Relaxed structures: BaHf0.5Ge0.5O3/BaSn0.5Ti0.5O3 on Ba0.5Pb0.5Sn0.5Ti0.5O3(001)

Each layer is strained to the substrate's lattice, and an alloy is one ordered cell. In a superlattice, the layers' middles were held while the interfaces relaxed.

Bulk BaSn0.5Ti0.5O3, strained in its (001) plane, started from a⁻a⁻c⁻ tilts (BaSn0.5Ti0.5O3), relaxed in r2SCAN:
{"group": "I4/m", "cell": {"a": 5.704, "c": 8.163}, "sites": [["Ba", "4d", 0, 0.5, 0.25], ["O", "4e", 0, 0, 0.2557], ["O", "8h", 0.244, 0.7559, 0.5], ["Sn", "2a", 0, 0, 0], ["Ti", "2b", 0, 0, 0.5]]}

A superlattice of the two layers (24 Ba, 5 Ge, 6 Hf, 72 O, 6 Sn and 7 Ti atoms), relaxed in r2SCAN:
120
Lattice="5.704 0 0 0 5.704 0 0.0015 0 48.6966" pbc="T T T"
Ba 2.852 0 2.018
O 2.852 2.852 1.967
Ba 5.703 2.852 2.018
O 0.001 0 2.1
Ge 0 0 4.033
O 1.371 1.371 4.035
O 4.333 1.371 4.035
Hf 2.852 2.852 4.047
O 1.371 4.333 4.035
O 4.333 4.333 4.035
O 0 0 5.968
Ba 2.852 0 6.05
Ba 0 2.852 6.05
O 2.853 2.852 6.136
Hf 0.001 0 8.059
O 1.482 1.481 8.058
O 4.224 1.481 8.059
Ge 2.853 2.852 8.059
O 1.481 4.223 8.058
O 4.223 4.223 8.059
O 2.852 2.852 9.995
Ba 2.853 0 10.073
Ba 0.001 2.852 10.073
O 0.001 0 10.152
Ge 0.001 0 12.088
O 1.372 1.371 12.088
O 4.334 1.371 12.088
Hf 2.853 2.852 12.088
O 1.372 4.333 12.088
O 4.334 4.333 12.088
O 0.001 0 14.024
Ba 2.853 0 14.103
Ba 0.001 2.852 14.103
O 2.853 2.852 14.181
Hf 0.001 0 16.116
O 1.482 1.481 16.116
O 4.224 1.481 16.116
Ge 2.853 2.852 16.114
O 1.481 4.223 16.115
O 4.224 4.223 16.116
O 2.853 2.852 18.044
Ba 2.853 0 18.13
Ba 0.001 2.852 18.13
O 0.001 0 18.211
Ge 0.001 0 20.147
O 1.371 1.37 20.149
O 4.335 1.37 20.149
Hf 2.853 2.852 20.138
O 1.371 4.334 20.149
O 4.335 4.334 20.149
O 0.001 0 22.097
Ba 2.853 0 22.178
Ba 0.001 2.852 22.178
O 2.853 2.852 22.222
Sn 0.001 0 24.198
O 1.46 1.459 24.208
O 4.246 1.459 24.208
Ti 2.853 2.852 24.212
O 1.46 4.245 24.208
O 4.246 4.245 24.208
Ba 2.853 0 26.25
Ba 0.001 2.852 26.25
O 2.853 2.852 26.206
O 0.001 0 26.291
Ti 0.001 0 28.286
O 1.393 1.392 28.288
O 4.313 1.392 28.288
Sn 2.853 2.852 28.289
O 1.393 4.312 28.288
O 4.313 4.312 28.288
O 0.001 0 30.281
Ba 2.853 0 30.328
Ba 0.001 2.852 30.328
O 2.853 2.852 30.374
Sn 0.001 0 32.367
O 1.461 1.46 32.367
O 4.246 1.46 32.367
Ti 2.853 2.852 32.367
O 1.461 4.244 32.367
O 4.245 4.244 32.367
Ba 2.853 0 34.408
Ba 0.001 2.852 34.408
O 2.853 2.852 34.362
O 0.002 0 34.454
Ti 0.001 0 36.449
O 1.394 1.392 36.45
O 4.313 1.392 36.449
Sn 2.853 2.852 36.449
O 1.393 4.312 36.449
O 4.313 4.312 36.449
O 0.001 0 38.445
Ba 2.854 0 38.491
Ba 0.001 2.852 38.491
O 2.854 2.852 38.537
Sn 0.001 0 40.525
O 1.462 1.46 40.525
O 4.245 1.46 40.525
Ti 2.854 2.852 40.523
O 1.462 4.244 40.524
O 4.245 4.244 40.524
O 2.854 2.852 42.516
O 0.001 0 42.602
Ba 2.853 0 42.559
Ba 0.002 2.852 42.559
Ti 0.001 0 44.597
O 1.393 1.391 44.598
O 4.314 1.391 44.598
Sn 2.853 2.852 44.596
O 1.393 4.313 44.598
O 4.314 4.313 44.598
O 0.002 0 46.591
Ba 2.853 0 46.626
Ba 5.704 2.852 46.626
O 2.854 2.852 46.673
Hf 5.705 0 48.689
O 1.467 1.463 48.676
O 4.243 1.464 48.676
Ti 2.852 2.852 48.67
O 1.467 4.241 48.676
O 4.243 4.24 48.676
